Relaxed surfaces of CoNi3Mn16Bi8 (P422)

Miller indices refer to the conventional cell with roughly a = 10.4 Å, c = 5.0 Å. A slab's termination, or an adsorbate's site, needn't be the most stable one. Unless it was free, the lattice is the bulk crystal's, which may come from another functional.

A (110) slab (16 Bi, 2 Co, 32 Mn and 6 Ni atoms, net moment 130.9 μB), relaxed in r2SCAN:
56
Lattice="4.9738 0 0 0 14.6904 0 0 0 29.1486" pbc="T T F"
Bi 0.946 1.242 7.108
Bi 4.028 13.449 7.108
Mn 3.688 0.814 8.963
Mn 1.286 13.876 8.963
Bi 3.66 3.687 9.117
Mn 3.733 6.522 9.056
Mn 1.241 8.168 9.056
Bi 1.314 11.003 9.117
Mn 1.207 1.962 10.002
Mn 3.767 12.728 10.002
Mn 1.221 5.347 10.135
Mn 3.753 9.344 10.135
Ni 0 0 10.931
Ni 2.487 0 10.925
Co 0 7.345 10.912
Ni 2.487 7.345 10.932
Mn 3.716 2.019 11.654
Mn 3.733 5.344 11.716
Mn 1.241 9.346 11.716
Mn 1.257 12.671 11.654
Bi 1.221 3.648 12.445
Bi 3.752 11.042 12.445
Mn 1.24 0.789 12.904
Mn 1.228 6.558 12.909
Mn 3.745 8.132 12.909
Mn 3.733 13.902 12.904
Bi 3.71 1.615 14.555
Bi 3.71 5.73 14.594
Bi 1.263 8.96 14.594
Bi 1.263 13.075 14.555
Mn 1.228 0.787 16.239
Mn 1.24 6.557 16.244
Mn 3.733 8.134 16.244
Mn 3.745 13.903 16.239
Bi 1.221 3.697 16.704
Bi 3.752 10.994 16.704
Mn 3.733 2.001 17.433
Mn 1.241 12.689 17.433
Mn 3.716 5.326 17.495
Mn 1.257 9.364 17.495
Co 0 0 18.236
Ni 2.487 0 18.217
Ni 0 7.345 18.217
Ni 2.487 7.345 18.223
Mn 1.221 1.999 19.014
Mn 3.753 12.692 19.014
Mn 1.207 5.383 19.147
Mn 3.767 9.307 19.147
Bi 3.66 3.658 20.032
Bi 1.314 11.032 20.032
Mn 3.733 0.823 20.093
Mn 1.241 13.867 20.093
Mn 3.688 6.531 20.186
Mn 1.286 8.16 20.186
Bi 0.946 6.104 22.041
Bi 4.028 8.587 22.041

A (001) slab (24 Bi, 3 Co, 48 Mn and 9 Ni atoms, net moment 197.1 μB), relaxed in r2SCAN with the first 28 atoms held:
84
Lattice="10.3877 0 0 0 10.3877 0 0 0 28.1456" pbc="T T F"
Ni 0 0 12.204
Ni 5.194 5.194 12.204
Bi 6.668 1.475 13.439
Mn 4.349 3.221 13.447
Bi 1.475 3.72 13.439
Mn 7.166 4.349 13.447
Mn 3.221 6.039 13.447
Bi 8.912 6.668 13.439
Mn 6.039 7.166 13.447
Bi 3.72 8.912 13.439
Mn 1.949 0.837 13.461
Mn 9.55 1.949 13.461
Mn 0.837 8.438 13.461
Mn 8.438 9.55 13.461
Co 0 0 14.691
Ni 5.194 5.194 14.691
Mn 8.438 0.837 15.921
Bi 3.72 1.475 15.942
Mn 0.837 1.949 15.921
Mn 6.039 3.221 15.934
Bi 8.912 3.72 15.942
Mn 3.221 4.349 15.934
Mn 7.166 6.039 15.934
Bi 1.475 6.668 15.942
Mn 4.349 7.166 15.934
Mn 9.55 8.438 15.921
Bi 6.668 8.912 15.942
Mn 1.949 9.55 15.921
Ni 0 0 7.249
Ni 5.194 5.194 7.328
Bi 6.827 1.649 8.211
Bi 1.649 3.56 8.211
Bi 8.738 6.827 8.211
Bi 3.56 8.738 8.211
Mn 1.981 0.755 8.522
Mn 9.633 1.981 8.522
Mn 4.43 3.192 8.548
Mn 7.195 4.43 8.548
Mn 3.192 5.957 8.548
Mn 5.957 7.195 8.548
Mn 0.755 8.407 8.522
Mn 8.407 9.633 8.522
Co 0 0 9.716
Ni 5.194 5.194 9.755
Mn 8.437 0.878 10.944
Bi 3.771 1.42 10.921
Mn 0.878 1.951 10.944
Bi 8.968 3.771 10.921
Bi 1.42 6.617 10.921
Mn 9.51 8.437 10.944
Bi 6.617 8.968 10.921
Mn 1.951 9.51 10.944
Mn 6.084 3.204 10.973
Mn 3.204 4.304 10.973
Mn 7.183 6.084 10.973
Mn 4.304 7.183 10.973
Ni 0 0 17.205
Ni 5.194 5.194 17.193
Mn 1.941 0.893 18.441
Bi 6.591 1.395 18.411
Mn 9.495 1.941 18.441
Mn 4.291 3.216 18.411
Bi 1.395 3.797 18.411
Mn 7.172 4.291 18.411
Mn 3.216 6.097 18.411
Bi 8.992 6.591 18.411
Mn 6.097 7.172 18.411
Mn 0.893 8.446 18.441
Bi 3.797 8.992 18.411
Mn 8.446 9.495 18.441
Co 0 0 19.738
Ni 5.194 5.194 19.697
Mn 8.355 0.75 20.805
Mn 0.75 2.033 20.805
Mn 5.951 3.147 20.784
Mn 3.147 4.436 20.784
Mn 7.24 5.951 20.784
Mn 4.436 7.24 20.784
Mn 9.638 8.355 20.805
Mn 2.033 9.638 20.805
Bi 3.535 1.676 21.225
Bi 8.712 3.535 21.225
Bi 1.676 6.852 21.225
Bi 6.852 8.712 21.225

A (211) slab (32 Bi, 4 Co, 64 Mn and 12 Ni atoms, net moment 262.9 μB), relaxed in r2SCAN with the first 44 atoms held:
112
Lattice="11.517 0 0 -4.296 13.7259 0 0 0 28.5539" pbc="T T F"
Ni 0.389 3.4 11.731
Ni 3.999 10.263 11.731
Mn 0.163 0.936 11.896
Mn 3.787 7.811 11.874
Mn 2.705 2.585 12.079
Mn 6.3 9.439 12.058
Mn 9.59 2.937 12.487
Mn 1.698 9.82 12.499
Mn 1.631 5.329 12.672
Mn 5.214 12.188 12.678
Mn 8.515 5.682 13.08
Mn 0.636 12.538 13.084
Mn 7.445 0.44 13.268
Mn -0.46 7.331 13.264
Ni -0.685 4.866 13.428
Co 2.925 11.729 13.428
Bi 2.258 0.264 13.789
Bi 5.863 7.136 13.801
Bi 6.944 3.43 14.02
Bi -0.97 10.301 14.031
Mn 0.614 2.879 14.145
Mn 4.212 9.765 14.137
Mn 4.849 1.449 14.436
Mn 8.459 8.32 14.409
Bi 10.036 0.908 14.534
Bi 2.135 7.76 14.524
Bi 3.202 4.072 14.764
Bi 6.82 10.925 14.754
Ni -1.759 6.333 15.126
Ni 1.851 13.196 15.126
Mn 9.532 3.868 15.29
Mn 1.639 10.743 15.269
Mn 0.557 5.517 15.474
Mn 4.152 12.371 15.452
Mn 7.442 5.869 15.882
Mn -0.45 12.752 15.894
Mn 7.362 1.395 16.073
Mn -0.517 8.262 16.067
Mn 2.784 1.744 16.479
Mn 6.367 8.615 16.475
Mn 5.297 3.373 16.663
Mn -2.608 10.263 16.659
Co 5.073 0.936 16.823
Ni 8.684 7.799 16.823
Bi 3.469 4.573 7.349
Bi 7.065 11.375 7.342
Mn 4.833 9.576 7.749
Mn 1.331 2.641 7.757
Bi -0.57 4.917 7.981
Bi 3.002 11.833 8.006
Ni 2.619 0.358 8.447
Ni 6.241 7.167 8.387
Mn 5.9 4.793 8.729
Mn -2.035 11.667 8.735
Mn 8.509 6.302 8.821
Mn 0.575 13.231 8.822
Mn 3.761 2.393 9.243
Mn 3.804 6.846 9.173
Mn -4.074 13.67 9.165
Mn 7.344 9.272 9.29
Mn 10.65 2.754 9.737
Mn 2.763 9.63 9.742
Mn 1.694 4.48 9.867
Mn 5.294 11.305 9.879
Ni 1.439 1.928 10.017
Co 5.059 8.781 9.966
Bi 7.995 4.052 10.446
Bi 0.089 10.943 10.434
Bi 9.1 0.472 10.49
Bi 1.176 7.361 10.515
Mn 6.379 6.849 10.762
Mn -1.534 13.682 10.784
Mn -0.91 5.366 10.979
Mn 2.696 12.232 11.013
Bi 5.405 1.16 11.284
Bi 4.274 4.821 11.256
Bi -2.483 8.013 11.267
Bi -3.645 11.682 11.275
Bi 0.049 3.169 17.282
Bi 4.794 6.367 17.259
Bi 3.664 10.036 17.276
Bi -3.098 13.245 17.285
Mn -1.54 5.83 17.573
Mn 2.071 12.702 17.554
Mn 6.313 11.241 17.769
Mn 2.699 4.362 17.851
Bi -0.02 10.705 18.045
Bi 8.996 0.23 18.102
Bi 7.892 3.845 18.052
Bi 1.073 7.141 18.12
Ni 7.634 9.268 18.536
Ni 4.023 2.42 18.615
Mn 7.373 6.721 18.689
Mn -0.515 13.587 18.651
Mn 6.345 1.547 18.79
Mn -1.581 8.442 18.82
Mn 1.727 1.972 19.291
Mn 5.31 8.806 19.32
Mn 5.248 4.388 19.362
Mn -2.665 11.253 19.39
Mn 0.561 4.843 19.667
Mn 3.226 6.415 19.745
Mn 4.21 11.678 19.738
Mn 6.817 13.251 19.826
Ni 6.458 10.838 20.105
Co 2.881 4.01 20.269
Bi -1.867 6.267 20.561
Bi 1.787 13.069 20.554
Mn 4.291 1.531 20.816
Mn 7.738 8.56 20.798
Bi 5.597 6.624 21.214
Bi -2.283 13.574 21.215

A (110) slab (16 Bi, 2 Co, 32 Mn and 6 Ni atoms, net moment 132.4 μB), relaxed in r2SCAN with the first 24 atoms held:
56
Lattice="4.9738 0 0 0 14.6904 0 0 0 27.4709" pbc="T T F"
Ni 0 0 10.903
Ni 2.487 0 10.903
Co 0 7.345 10.903
Ni 2.487 7.345 10.903
Mn 3.731 1.992 11.701
Mn 3.744 5.375 11.69
Mn 1.23 9.316 11.69
Mn 1.243 12.698 11.701
Bi 1.251 3.672 12.491
Bi 3.723 11.019 12.491
Mn 1.243 0.797 12.896
Mn 1.23 6.559 12.874
Mn 3.744 8.131 12.874
Mn 3.731 13.893 12.896
Bi 3.723 1.587 14.575
Bi 3.723 5.758 14.577
Bi 1.251 8.932 14.577
Bi 1.251 13.103 14.575
Mn 1.23 0.786 16.278
Mn 1.243 6.548 16.256
Mn 3.731 8.143 16.256
Mn 3.744 13.904 16.278
Bi 1.251 3.673 16.661
Bi 3.723 11.017 16.661
Bi 1.356 6.205 7.044
Bi 3.618 8.485 7.044
Bi 0.965 1.239 7.11
Bi 4.009 13.451 7.11
Mn 3.691 0.821 8.964
Mn 3.751 6.539 9.004
Mn 1.222 8.151 9.004
Mn 1.283 13.869 8.964
Bi 3.682 3.687 9.15
Bi 1.291 11.003 9.15
Mn 1.214 1.979 10.026
Mn 1.233 5.386 10.036
Mn 3.74 9.305 10.036
Mn 3.759 12.711 10.026
Mn 3.744 2 17.47
Mn 3.731 5.316 17.454
Mn 1.243 9.375 17.454
Mn 1.23 12.69 17.47
Co 0 0 18.281
Ni 2.487 0 18.265
Ni 0 7.345 18.274
Ni 2.487 7.345 18.273
Mn 1.227 2.006 19.053
Mn 1.242 5.306 19.06
Mn 3.732 9.385 19.06
Mn 3.746 12.685 19.053
Mn 3.737 0.82 20.146
Bi 3.71 3.68 20.101
Bi 1.264 11.011 20.101
Mn 1.237 13.87 20.146
Mn 3.729 6.514 20.154
Mn 1.245 8.176 20.154

A (301) slab (32 Bi, 4 Co, 64 Mn and 12 Ni atoms, net moment 262.6 μB), relaxed in r2SCAN with the first 48 atoms held:
112
Lattice="10.3877 0 0 0 18.181 0 0 0 26.2572" pbc="T T F"
Mn 3.221 5.734 10.981
Ni 5.194 7.238 10.998
Mn 3.221 8.741 11.015
Mn 8.438 14.84 10.982
Co 0 16.328 10.998
Mn 8.438 17.816 11.013
Mn 9.55 2.333 11.537
Bi 8.912 5.381 11.501
Mn 4.349 11.426 11.51
Bi 3.72 14.458 11.494
Bi 6.668 2.045 11.914
Mn 6.039 5.09 11.906
Bi 1.475 11.148 11.924
Mn 0.837 14.205 11.895
Ni 0 0.188 12.419
Mn 1.949 1.698 12.449
Mn 7.166 7.775 12.402
Ni 5.194 9.279 12.419
Mn 7.166 10.782 12.436
Mn 1.949 16.859 12.388
Mn 0.837 4.352 12.943
Bi 1.475 7.41 12.913
Mn 6.039 13.467 12.931
Bi 6.668 16.512 12.923
Bi 3.72 4.099 13.344
Mn 4.349 7.131 13.327
Bi 8.912 13.176 13.336
Mn 9.55 16.224 13.3
Mn 8.438 0.741 13.824
Co 0 2.229 13.84
Mn 3.221 9.816 13.822
Ni 5.194 11.32 13.84
Mn 8.438 3.717 13.855
Mn 3.221 12.823 13.857
Bi 3.72 0.359 14.335
Bi 8.912 9.463 14.343
Mn 9.55 6.415 14.379
Mn 4.349 15.508 14.352
Mn 0.837 0.106 14.737
Mn 6.039 9.172 14.748
Bi 6.668 6.127 14.756
Bi 1.475 15.23 14.766
Mn 1.949 2.76 15.23
Mn 7.166 11.858 15.244
Ni 0 4.27 15.26
Mn 1.949 5.78 15.291
Ni 5.194 13.361 15.26
Mn 7.166 14.864 15.277
Bi 6.811 8.292 7.312
Bi 1.633 17.466 7.306
Mn 6.035 5.408 7.374
Mn 1.028 14.711 7.363
Co 0.015 12.094 8.117
Mn 3.202 1.599 8.232
Ni 5.164 3.052 8.225
Mn 3.322 4.676 8.253
Mn 8.327 10.672 8.321
Mn 8.488 13.773 8.29
Bi 3.642 10.526 8.648
Bi 8.846 1.447 8.67
Mn 4.419 7.461 8.689
Mn 9.62 16.577 8.71
Bi 1.647 7.121 8.911
Bi 6.846 16.217 8.905
Mn 6.07 0.882 9.161
Mn 0.885 9.945 9.237
Ni 0.114 14.258 9.485
Mn 7.186 3.628 9.633
Ni 5.278 5.201 9.582
Mn 2 12.728 9.628
Mn 7.206 6.761 9.675
Mn 2.011 15.906 9.708
Bi 1.459 3.352 9.996
Bi 6.638 12.449 10
Mn 0.812 0.316 10.083
Mn 6.014 9.41 10.062
Mn 9.584 12.113 10.413
Mn 4.376 3.036 10.485
Bi 3.705 0.023 10.568
Bi 8.905 9.066 10.573
Bi 6.688 2.421 15.706
Bi 1.48 11.533 15.679
Mn 0.836 8.453 15.787
Mn 6.016 17.567 15.772
Mn 9.577 2.089 16.17
Mn 4.371 11.19 16.199
Bi 3.753 8.177 16.277
Bi 8.928 17.241 16.253
Mn 8.398 4.74 16.574
Mn 8.365 7.836 16.617
Mn 3.184 13.839 16.584
Mn 3.204 16.977 16.631
Co 10.285 6.341 16.745
Ni 5.113 15.402 16.675
Mn 4.322 1.539 17.089
Mn 9.535 10.669 17.11
Bi 3.539 4.371 17.343
Bi 8.737 13.485 17.354
Bi 1.546 0.991 17.596
Mn 0.753 4.073 17.556
Bi 6.756 10.069 17.603
Mn 5.967 13.139 17.569
Mn 7.197 0.83 18.022
Mn 1.898 6.796 17.963
Ni 0.024 8.532 18.03
Mn 2.005 10.001 17.997
Mn 7.069 15.926 18.003
Ni 5.231 17.553 18.03
Bi 8.758 3.169 18.941
Mn 9.402 5.993 18.88
Mn 4.353 15.201 18.883
Bi 3.58 12.329 18.959

A (320) slab (32 Bi, 4 Co, 64 Mn and 12 Ni atoms, net moment 265.5 μB), relaxed in r2SCAN with the first 76 atoms held:
112
Lattice="4.9738 0 0 0 37.4532 0 0 0 30.9264" pbc="T T F"
Mn 1.23 3.984 11.425
Mn 1.23 27.653 11.479
Mn 1.243 33.903 11.533
Bi 1.251 9.675 11.746
Mn 3.744 29.195 11.788
Mn 1.243 12.573 11.913
Bi 3.723 32.101 11.978
Mn 3.744 7.848 12.198
Mn 3.731 14.137 12.226
Mn 3.731 0.357 12.314
Co 0 5.762 12.582
Ni 2.487 5.762 12.582
Mn 3.731 11.167 12.85
Mn 3.731 34.84 12.939
Mn 3.744 3.676 12.967
Bi 3.723 26.533 12.992
Bi 3.723 16.876 13.186
Mn 1.243 36.404 13.252
Bi 1.251 1.849 13.418
Mn 3.744 19.783 13.377
Mn 1.243 15.075 13.632
Bi 1.251 29.646 13.615
Mn 1.23 7.54 13.74
Mn 1.23 21.325 13.685
Ni 0 12.965 14.023
Ni 2.487 12.965 14.023
Mn 1.23 18.389 14.306
Mn 1.23 4.605 14.36
Mn 1.243 10.855 14.414
Bi 1.251 33.736 14.431
Bi 1.251 24.081 14.627
Mn 3.744 6.147 14.669
Mn 1.243 26.979 14.794
Bi 3.723 9.053 14.859
Mn 3.744 22.254 15.079
Mn 3.731 28.542 15.107
Bi 3.723 36.849 15.053
Mn 3.731 14.762 15.195
Co 0 20.167 15.463
Ni 2.487 20.167 15.463
Mn 3.731 25.572 15.731
Mn 3.731 11.792 15.82
Mn 3.744 18.081 15.848
Bi 3.723 3.485 15.873
Mn 1.243 13.356 16.133
Bi 3.723 31.281 16.067
Bi 1.251 16.254 16.299
Mn 3.744 34.188 16.258
Bi 1.251 6.598 16.496
Mn 1.243 29.48 16.513
Mn 1.23 21.945 16.621
Mn 1.23 35.73 16.566
Ni 0 27.37 16.904
Ni 2.487 27.37 16.904
Mn 1.23 19.01 17.241
Mn 1.23 32.794 17.187
Bi 1.251 10.688 17.312
Mn 1.243 25.26 17.295
Bi 1.251 1.032 17.508
Mn 3.744 20.552 17.55
Mn 1.243 3.93 17.675
Bi 3.723 23.458 17.74
Bi 3.723 13.801 17.934
Mn 3.731 5.494 17.988
Mn 3.744 36.659 17.96
Mn 3.731 29.167 18.076
Co 0 34.572 18.344
Ni 2.487 34.572 18.344
Mn 3.731 2.524 18.612
Mn 3.731 26.197 18.701
Mn 3.744 32.486 18.729
Bi 3.723 8.233 18.948
Mn 1.243 27.761 19.014
Bi 1.251 30.659 19.18
Mn 1.243 6.431 19.394
Mn 1.23 36.35 19.502
Bi 4.046 35.556 7.186
Bi 0.949 0.557 7.695
Mn 3.746 28.505 7.658
Mn 1.248 30.082 8.012
Mn 1.242 27.129 8.554
Bi 1.301 32.795 8.651
Mn 1.29 35.618 9.086
Mn 3.758 31 9.328
Mn 3.686 37.207 9.407
Co 0.009 28.836 9.66
Ni 2.495 28.842 9.676
Mn 3.766 34.275 9.883
Bi 3.667 2.52 10.142
Bi 4.026 12.455 10.055
Mn 3.746 26.817 10.161
Mn 3.738 5.325 10.578
Bi 0.962 14.965 10.561
Mn 1.21 0.672 10.675
Mn 1.233 6.94 10.905
Mn 1.244 30.652 10.874
Ni 0.001 36.008 11.174
Ni 2.488 36.009 11.169
Ni 2.469 4.288 19.728
Ni 4.952 4.288 19.727
Mn 1.234 33.391 20.019
Mn 1.247 2.203 20.269
Bi 0.938 25.361 20.35
Mn 3.741 35.03 20.344
Bi 3.728 0.379 20.815
Mn 3.692 6.133 20.885
Bi 4.027 27.9 20.855
Mn 3.723 3.185 21.552
Mn 1.144 4.774 21.751
Bi 1.215 7.535 22.001
Bi 1.402 2.502 23.262
Bi 3.331 5.162 23.595

A (320) slab (32 Bi, 4 Co, 64 Mn and 12 Ni atoms, net moment 266.3 μB), relaxed in r2SCAN with the first 63 atoms held:
112
Lattice="4.9738 0 0 0 37.4532 0 0 0 29.1247" pbc="T T F"
Mn 1.23 3.984 11.425
Bi 1.251 19.331 11.55
Mn 1.23 27.653 11.479
Mn 1.243 33.903 11.533
Bi 1.251 9.675 11.746
Mn 3.744 29.195 11.788
Mn 1.243 12.573 11.913
Bi 3.723 32.101 11.978
Mn 3.744 7.848 12.198
Mn 3.731 14.137 12.226
Bi 3.723 22.444 12.172
Mn 3.731 0.357 12.314
Co 0 5.762 12.582
Ni 2.487 5.762 12.582
Mn 3.731 11.167 12.85
Mn 3.731 34.84 12.939
Mn 3.744 3.676 12.967
Bi 3.723 26.533 12.992
Bi 3.723 16.876 13.186
Mn 1.243 36.404 13.252
Bi 1.251 1.849 13.418
Mn 3.744 19.783 13.377
Mn 1.243 15.075 13.632
Bi 1.251 29.646 13.615
Mn 1.23 7.54 13.74
Mn 1.23 21.325 13.685
Ni 0 12.965 14.023
Ni 2.487 12.965 14.023
Mn 1.23 18.389 14.306
Mn 1.23 4.605 14.36
Mn 1.243 10.855 14.414
Bi 1.251 33.736 14.431
Bi 1.251 24.081 14.627
Mn 3.744 6.147 14.669
Mn 1.243 26.979 14.794
Bi 3.723 9.053 14.859
Mn 3.744 22.254 15.079
Mn 3.731 28.542 15.107
Bi 3.723 36.849 15.053
Mn 3.731 14.762 15.195
Co 0 20.167 15.463
Ni 2.487 20.167 15.463
Mn 3.731 25.572 15.731
Mn 3.731 11.792 15.82
Mn 3.744 18.081 15.848
Bi 3.723 3.485 15.873
Mn 1.243 13.356 16.133
Bi 3.723 31.281 16.067
Bi 1.251 16.254 16.299
Mn 3.744 34.188 16.258
Bi 1.251 6.598 16.496
Mn 1.243 29.48 16.513
Mn 1.23 21.945 16.621
Mn 1.23 35.73 16.566
Ni 0 27.37 16.904
Ni 2.487 27.37 16.904
Mn 1.23 19.01 17.241
Mn 1.23 32.794 17.187
Bi 1.251 10.688 17.312
Mn 1.243 25.26 17.295
Bi 1.251 1.032 17.508
Mn 3.744 20.552 17.55
Mn 1.243 3.93 17.675
Bi 4.027 35.595 7.183
Bi 0.967 0.576 7.705
Mn 3.741 28.498 7.705
Mn 1.247 30.073 8.031
Bi 1.446 5.366 8.618
Mn 1.239 27.144 8.606
Bi 1.3 32.805 8.663
Bi 3.529 7.681 9.094
Mn 1.283 35.628 9.092
Mn 3.761 31.012 9.344
Mn 3.691 37.214 9.423
Ni 2.5 28.889 9.706
Co 4.972 28.895 9.687
Mn 3.762 34.277 9.884
Bi 3.998 12.441 10.061
Mn 3.754 26.704 10.108
Bi 3.675 2.519 10.167
Bi 1.272 24.989 10.245
Mn 3.764 5.344 10.556
Bi 0.954 14.979 10.565
Mn 1.215 0.675 10.69
Mn 1.211 6.931 10.879
Mn 1.242 30.666 10.884
Ni 0.002 36.008 11.18
Ni 2.488 36.01 11.173
Bi 3.717 23.419 17.938
Mn 3.73 5.527 17.998
Bi 3.873 13.45 17.95
Mn 3.744 36.683 17.977
Mn 3.732 29.216 18.096
Ni 2.488 34.567 18.364
Co 4.972 34.564 18.379
Mn 3.731 2.44 18.59
Mn 3.73 26.185 18.601
Mn 3.746 32.441 18.735
Mn 1.245 27.81 18.927
Bi 3.729 8.151 19.304
Mn 1.243 6.46 19.376
Bi 1.261 30.6 19.426
Mn 1.228 36.364 19.53
Ni 0.007 4.229 19.797
Ni 2.478 4.23 19.797
Mn 1.236 33.385 20.042
Mn 1.242 2.075 20.175
Mn 3.737 34.979 20.374
Bi 3.713 0.312 20.91
Mn 3.729 5.995 20.917
Mn 3.728 3.048 21.483
Mn 1.242 4.635 21.794

A (111) slab (24 Bi, 3 Co, 48 Mn and 9 Ni atoms, net moment 197.3 μB), relaxed in r2SCAN with the first 36 atoms held:
84
Lattice="11.517 0 0 2.148 11.3149 0 0 0 26.9898" pbc="T T F"
Mn 2.311 10.415 11.348
Bi 7.498 10.978 11.302
Ni 1.463 1.211 11.436
Mn 5.994 5.984 11.371
Ni 8.295 6.868 11.436
Mn 3.779 2.094 11.523
Mn 9.593 8.964 11.5
Bi 4.406 8.418 11.569
Mn 10.663 1.88 12.018
Mn 8.508 4.486 12.035
Bi 3.326 4.814 12.471
Bi 12.184 8.028 12.472
Mn 6.997 8.352 12.917
Mn 4.853 10.968 12.912
Bi 11.116 4.435 13.349
Mn 5.935 3.893 13.409
Mn 11.738 10.754 13.407
Ni 0.389 0.322 13.495
Co 7.221 5.979 13.495
Bi 8.011 1.864 13.641
Mn 1.688 2.432 13.582
Mn 9.51 6.854 13.581
Mn 4.932 6.642 14.073
Mn 2.762 9.237 14.077
Bi 4.283 1.486 14.518
Bi 9.092 9.589 14.519
Mn 10.607 1.833 14.971
Mn 8.448 4.437 14.954
Bi 5.35 9.199 15.421
Mn 3.846 4.206 15.49
Mn 11.68 8.636 15.467
Mn 1.631 0.315 15.641
Ni 6.147 5.09 15.554
Mn 7.445 7.186 15.618
Ni 12.98 10.747 15.554
Bi 2.258 6.639 15.687
Bi 6.759 10.399 7.299
Mn 2.272 0.705 7.446
Mn 7.937 7.781 7.441
Mn 1.247 3.62 8.015
Mn 10.614 6.231 7.996
Bi 5.546 6.438 8.349
Bi 2.676 9.917 8.335
Mn 4.825 1.397 8.898
Mn 9.099 10.132 8.882
Bi 1.708 6.181 9.044
Ni 2.55 2.124 9.341
Bi 10.103 3.601 9.323
Co 9.396 7.786 9.314
Mn 11.711 1.214 9.367
Mn 8.078 5.671 9.352
Mn 3.853 4.257 9.486
Mn 11.696 8.652 9.462
Mn 7.005 8.4 9.989
Mn 4.881 10.927 9.992
Bi 9.087 0.061 10.376
Bi 6.436 3.266 10.356
Mn 10.616 6.206 10.84
Mn 1.219 3.644 10.873
Mn 8.478 0.132 16.12
Mn 6.368 2.675 16.153
Bi 1.158 3.046 16.595
Bi 10.033 6.232 16.618
Mn 4.887 6.629 17.028
Mn 2.788 9.209 17.021
Mn 9.532 8.936 17.543
Mn 11.045 0.687 17.622
Mn 3.722 2.074 17.569
Co 5.055 4.175 17.617
Mn 7.369 5.053 17.636
Ni 11.886 9.862 17.586
Bi 8.958 2.653 17.745
Bi 5.877 0.097 17.868
Mn 2.787 4.874 18.136
Mn 12.148 7.475 18.109
Bi 7.098 7.651 18.693
Bi 4.148 11.205 18.711
Mn 8.441 0.017 19.005
Mn 6.25 2.643 19.022
Mn 5.274 5.493 19.585
Bi 3.012 7.29 19.624
Ni 10.885 8.978 19.618
Mn 13.217 9.834 19.576
Ni 3.985 3.35 19.679

A (221) slab (32 Bi, 4 Co, 64 Mn and 12 Ni atoms, net moment 263.8 μB), relaxed in r2SCAN with the first 50 atoms held:
112
Lattice="14.3825 0 0 6.8801 12.6302 0 0 0 27.9804" pbc="T T F"
Bi 16.514 5.539 11.566
Mn 8.969 6.255 11.636
Mn 20.429 11.221 11.646
Bi 5.993 5.406 11.758
Bi 18.245 8.991 11.756
Mn 3.816 3.181 11.862
Mn 15.258 8.136 11.887
Bi 7.702 8.846 11.967
Mn 15.251 2.808 12.402
Mn 13.538 5.724 12.403
Co 0.622 0.37 12.5
Ni 11.254 6.685 12.5
Mn 12.746 1.32 12.599
Mn 11.004 4.219 12.597
Bi 11.054 10.837 13.034
Mn 8.063 3.862 13.114
Mn 17.888 11.54 13.139
Bi 5.884 1.649 13.244
Bi 14.893 10.693 13.243
Mn 2.881 0.797 13.355
Bi 9.743 1.517 13.435
Mn 12.724 8.485 13.365
Mn 9.783 8.129 13.88
Mn 8.059 11.039 13.864
Ni 9.534 5.663 13.978
Ni 20.165 11.978 13.978
Mn 7.249 6.623 14.075
Mn 5.518 9.529 14.092
Bi 13.074 3.495 14.52
Mn 5.529 4.212 14.591
Mn 16.989 9.177 14.6
Bi 2.553 3.363 14.712
Bi 14.805 6.948 14.711
Mn 14.759 1.138 14.816
Mn 11.818 6.093 14.842
Bi 4.262 6.803 14.921
Mn 11.811 0.764 15.357
Mn 10.098 3.681 15.358
Ni 7.814 4.641 15.455
Co 18.445 10.956 15.455
Mn 7.564 2.176 15.552
Mn 16.186 11.907 15.553
Bi 7.614 8.794 15.988
Mn 4.623 1.819 16.068
Mn 14.448 9.497 16.093
Bi 11.453 8.649 16.197
Bi 9.324 12.236 16.199
Mn 9.284 6.442 16.319
Mn 6.321 11.383 16.309
Bi 13.184 12.104 16.389
Mn 3.696 3.243 7.378
Bi 16.598 5.639 7.635
Mn 5.487 0.887 8.235
Mn 13.92 10.672 8.318
Mn 2.685 0.683 8.754
Bi 9.454 6.922 8.834
Mn 12.379 8.243 8.789
Bi 10.935 10.761 8.837
Co 4.167 2.454 9.501
Mn 16.869 7.829 9.45
Mn 16.185 3.391 9.637
Mn 4.246 4.918 9.582
Mn 14.48 6.303 9.609
Ni 14.68 8.818 9.597
Bi 7.624 0.262 9.926
Bi 9.331 3.892 10.071
Mn 14.39 0.949 10.256
Bi 13.226 3.567 10.317
Mn 11.568 5.848 10.253
Bi 18.406 12.571 10.271
Mn 6.404 2.877 10.4
Mn 16.169 10.577 10.458
Mn 4.662 0.436 10.927
Ni 2.352 1.397 10.99
Ni 12.979 7.7 11.037
Mn 13.165 10.195 10.98
Mn 10.618 8.611 11.085
Mn 8.967 11.557 11.144
Mn 19.055 9.02 16.848
Ni 6.066 3.623 16.881
Mn 6.386 6.107 16.863
Ni 16.717 9.949 16.937
Mn 3.774 4.646 16.989
Mn 16.492 7.477 17.04
Mn 2.034 2.176 17.545
Mn 13.542 7.091 17.454
Bi 9.645 1.446 17.585
Bi 13.51 1.429 17.627
Mn 8.395 4.009 17.731
Bi 11.368 5.077 17.711
Mn 18.24 11.768 17.717
Bi 15.223 4.797 18.002
Mn 6.71 1.681 18.317
Mn 15.23 11.378 18.303
Ni 4.342 2.635 18.356
Co 14.987 8.896 18.429
Mn 12.717 9.861 18.446
Mn 4.101 0.178 18.501
Mn 7.914 12.354 18.779
Mn 5.795 4.466 19.122
Bi 4.175 6.767 19.143
Mn 17.302 9.378 19.185
Bi 5.833 10.402 19.177
Bi 8.076 6.308 19.336
Mn 2.935 4.058 19.732
Mn 15.556 6.981 19.739
Ni 2.651 1.556 19.812
Ni 13.172 7.77 19.761
Bi 13.091 12.101 20.372
Mn 4.993 2.114 20.589
Bi 7.89 3.387 20.568
Mn 14.486 9.614 20.606
